Relaxed crystal structures

HoNi4Al (Cmmm), relaxed in r2SCAN:
{"group": "Cmmm", "cell": {"a": 4.947, "b": 8.329, "c": 3.978}, "sites": [["Ho", "2a", 0, 0, 0], ["Ni", "4f", 0.25, 0.25, 0.5], ["Ni", "4i", 0, 0.3311, 0], ["Al", "2c", 0.5, 0, 0.5]]}

ThNi4Al (Cmmm), relaxed in r2SCAN:
{"group": "Cmmm", "cell": {"a": 5.101, "b": 8.333, "c": 4.063}, "sites": [["Th", "2a", 0, 0, 0], ["Ni", "4f", 0.25, 0.25, 0.5], ["Ni", "4i", 0, 0.3304, 0], ["Al", "2c", 0.5, 0, 0.5]]}

HoCoNi2B2 (Cmmm), relaxed in LDA:
{"group": "Cmmm", "cell": {"a": 4.817, "b": 8.432, "c": 3.051}, "sites": [["Ho", "2a", 0, 0, 0], ["Ni", "4f", 0.25, 0.25, 0.5], ["B", "4i", 0, 0.3378, 0], ["Co", "2c", 0.5, 0, 0.5]]}

HoCoNi2Be2 (Cmmm), relaxed in r2SCAN:
{"group": "Cmmm", "cell": {"a": 4.936, "b": 8.744, "c": 3.334}, "sites": [["Ho", "2a", 0, 0, 0], ["Ni", "4f", 0.25, 0.25, 0.5], ["Be", "4i", 0, 0.3339, 0], ["Co", "2c", 0.5, 0, 0.5]]}

ZrCoNi2Be2 (Cmmm), relaxed in r2SCAN:
{"group": "Cmmm", "cell": {"a": 4.809, "b": 8.55, "c": 3.313}, "sites": [["Zr", "2a", 0, 0, 0], ["Ni", "4f", 0.25, 0.25, 0.5], ["Be", "4i", 0, 0.3319, 0], ["Co", "2c", 0.5, 0, 0.5]]}

ZrNi2Be3 (Cmmm), relaxed in r2SCAN:
{"group": "Cmmm", "cell": {"a": 4.83, "b": 7.899, "c": 3.468}, "sites": [["Zr", "2a", 0, 0, 0], ["Ni", "4f", 0.25, 0.25, 0.5], ["Be", "4i", 0, 0.34, 0], ["Be", "2c", 0.5, 0, 0.5]]}

ZrNi2RuBe2 (Cmmm), relaxed in r2SCAN:
{"group": "Cmmm", "cell": {"a": 4.804, "b": 9.105, "c": 3.296}, "sites": [["Zr", "2a", 0, 0, 0], ["Ni", "4f", 0.25, 0.25, 0.5], ["Be", "4i", 0, 0.3237, 0], ["Ru", "2c", 0.5, 0, 0.5]]}

ScCoNi2Be2 (Cmmm), relaxed in r2SCAN:
{"group": "Cmmm", "cell": {"a": 4.857, "b": 8.438, "c": 3.355}, "sites": [["Sc", "2a", 0, 0, 0], ["Ni", "4f", 0.25, 0.25, 0.5], ["Be", "4i", 0, 0.3322, 0], ["Co", "2c", 0.5, 0, 0.5]]}

HfCoNi2Be2 (Cmmm), relaxed in r2SCAN:
{"group": "Cmmm", "cell": {"a": 4.785, "b": 8.499, "c": 3.291}, "sites": [["Hf", "2a", 0, 0, 0], ["Ni", "4f", 0.25, 0.25, 0.5], ["Be", "4i", 0, 0.3329, 0], ["Co", "2c", 0.5, 0, 0.5]]}

ZrNi3Be2 (Cmmm), relaxed in LDA:
{"group": "Cmmm", "cell": {"a": 4.469, "b": 7.998, "c": 3.714}, "sites": [["Zr", "2a", 0, 0, 0], ["Be", "4f", 0.25, 0.25, 0.5], ["Ni", "4i", 0, 0.319, 0], ["Ni", "2c", 0.5, 0, 0.5]]}

PaCoNi2Be2 (Cmmm), relaxed in r2SCAN:
{"group": "Cmmm", "cell": {"a": 4.877, "b": 8.711, "c": 3.378}, "sites": [["Pa", "2a", 0, 0, 0], ["Ni", "4f", 0.25, 0.25, 0.5], ["Be", "4i", 0, 0.3325, 0], ["Co", "2c", 0.5, 0, 0.5]]}

ThNi2RuBe2 (Cmmm), relaxed in r2SCAN:
{"group": "Cmmm", "cell": {"a": 4.98, "b": 9.39, "c": 3.416}, "sites": [["Th", "2a", 0, 0, 0], ["Ni", "4f", 0.25, 0.25, 0.5], ["Be", "4i", 0, 0.3221, 0], ["Ru", "2c", 0.5, 0, 0.5]]}

TmNi2RuBe2 (Cmmm), relaxed in LDA:
{"group": "Cmmm", "cell": {"a": 4.807, "b": 9.097, "c": 3.283}, "sites": [["Tm", "2a", 0, 0, 0], ["Ni", "4f", 0.25, 0.25, 0.5], ["Be", "4i", 0, 0.3261, 0], ["Ru", "2c", 0.5, 0, 0.5]]}

TmNi2RuBe2 (Cmmm), relaxed in r2SCAN:
{"group": "Cmmm", "cell": {"a": 4.886, "b": 9.257, "c": 3.323}, "sites": [["Tm", "2a", 0, 0, 0], ["Ni", "4f", 0.25, 0.25, 0.5], ["Be", "4i", 0, 0.327, 0], ["Ru", "2c", 0.5, 0, 0.5]]}

TmNi2OsBe2 (Cmmm), relaxed in LDA:
{"group": "Cmmm", "cell": {"a": 4.811, "b": 9.091, "c": 3.308}, "sites": [["Tm", "2a", 0, 0, 0], ["Ni", "4f", 0.25, 0.25, 0.5], ["Be", "4i", 0, 0.3252, 0], ["Os", "2c", 0.5, 0, 0.5]]}

PaNi2OsBe2 (Cmmm), relaxed in LDA:
{"group": "Cmmm", "cell": {"a": 4.799, "b": 9.156, "c": 3.338}, "sites": [["Pa", "2a", 0, 0, 0], ["Ni", "4f", 0.25, 0.25, 0.5], ["Be", "4i", 0, 0.3187, 0], ["Os", "2c", 0.5, 0, 0.5]]}

PaNi2OsBe2 (Cmmm), relaxed in r2SCAN:
{"group": "Cmmm", "cell": {"a": 4.874, "b": 9.272, "c": 3.382}, "sites": [["Pa", "2a", 0, 0, 0], ["Ni", "4f", 0.25, 0.25, 0.5], ["Be", "4i", 0, 0.3193, 0], ["Os", "2c", 0.5, 0, 0.5]]}
